Relaxed surfaces of ScRuSn (I4/mmm)

Miller indices refer to the conventional cell with roughly a = 4.3 Å, c = 13.1 Å. A slab's termination, or an adsorbate's site, needn't be the most stable one. Unless it was free, the lattice is the bulk crystal's, which may come from another functional.

A (001) slab (4 Ru, 4 Sc and 4 Sn atoms), relaxed in RPBE:
12
Lattice="4.3741 0 0 0 4.3741 0 0 0 24.98" pbc="T T F"
Sn 0 0 7.39
Sc 2.187 2.187 7.534
Ru 2.187 0 9.17
Ru 0 2.187 9.17
Sn 0 0 10.878
Sc 2.187 2.187 10.893
Sc 0 0 14.087
Sn 2.187 2.187 14.102
Ru 2.187 0 15.81
Ru 0 2.187 15.81
Sc 0 0 17.446
Sn 2.187 2.187 17.59

A (001) slab with H added as an adsorbate (1 H, 8 Ru, 8 Sc and 8 Sn atoms), relaxed in RPBE with the first 16 atoms held:
25
Lattice="4.3741 4.3741 0 -4.3741 4.3741 0 0 0 24.98" pbc="T T F"
Sn 0 0 6.14
Sn 0 4.374 6.14
Sc -2.187 2.187 6.284
Sc 2.187 2.187 6.284
Ru 0 2.187 7.92
Ru -2.187 4.374 7.92
Ru 2.187 4.374 7.92
Ru 0 6.561 7.92
Sn 0 0 9.628
Sc -2.187 2.187 9.643
Sc 2.187 2.187 9.643
Sn 0 4.374 9.628
Sc 0 0 12.837
Sc 0 4.374 12.837
Sn -2.187 2.187 12.852
Sn 2.187 2.187 12.852
Ru 0 6.561 14.535
Ru 0 2.187 14.604
Ru -2.187 4.374 14.572
Ru 2.187 4.374 14.572
Sc 0 4.39 16.211
Sc 0 8.732 16.211
H 0 2.187 16.302
Sn -2.096 6.561 16.366
Sn 2.096 6.561 16.366

A (001) slab with H added as an adsorbate (1 H, 8 Ru, 8 Sc and 8 Sn atoms), relaxed in RPBE with the first 16 atoms held:
25
Lattice="4.3741 4.3741 0 -4.3741 4.3741 0 0 0 24.98" pbc="T T F"
Sn 0 0 6.14
Sn 0 4.374 6.14
Sc -2.187 2.187 6.284
Sc 2.187 2.187 6.284
Ru 0 2.187 7.92
Ru -2.187 4.374 7.92
Ru 2.187 4.374 7.92
Ru 0 6.561 7.92
Sn 0 0 9.628
Sc -2.187 2.187 9.643
Sc 2.187 2.187 9.643
Sn 0 4.374 9.628
Sc 0 0 12.837
Sc 0 4.374 12.837
Sn -2.187 2.187 12.852
Sn 2.187 2.187 12.852
Ru -0.028 2.187 14.596
Ru -2.187 4.346 14.596
Ru 2.187 4.402 14.596
Ru 0.028 6.561 14.596
Sc 0 0 16.197
Sn 2.187 2.187 16.186
Sc 0 4.374 16.197
Sn -2.187 2.187 16.438
H 2.187 2.187 17.978

A (001) slab with CO added as an adsorbate (1 C, 1 O, 8 Ru, 8 Sc and 8 Sn atoms), relaxed in RPBE with the first 16 atoms held:
26
Lattice="4.3741 4.3741 0 -4.3741 4.3741 0 0 0 24.98" pbc="T T F"
Sn 0 0 6.14
Sn 0 4.374 6.14
Sc -2.187 2.187 6.284
Sc 2.187 2.187 6.284
Ru 0 2.187 7.92
Ru -2.187 4.374 7.92
Ru 2.187 4.374 7.92
Ru 0 6.561 7.92
Sn 0 0 9.628
Sc -2.187 2.187 9.643
Sc 2.187 2.187 9.643
Sn 0 4.374 9.628
Sc 0 0 12.837
Sc 0 4.374 12.837
Sn -2.187 2.187 12.852
Sn 2.187 2.187 12.852
Ru 0 2.19 14.563
Ru -2.184 4.374 14.563
Ru 2.184 4.374 14.563
Ru 0 6.559 14.563
Sc 0 4.374 16.183
Sc 0 0.001 16.273
Sn -2.187 2.187 16.307
Sn 2.187 2.187 16.308
C 0 0.007 18.675
O 0 0.013 19.824
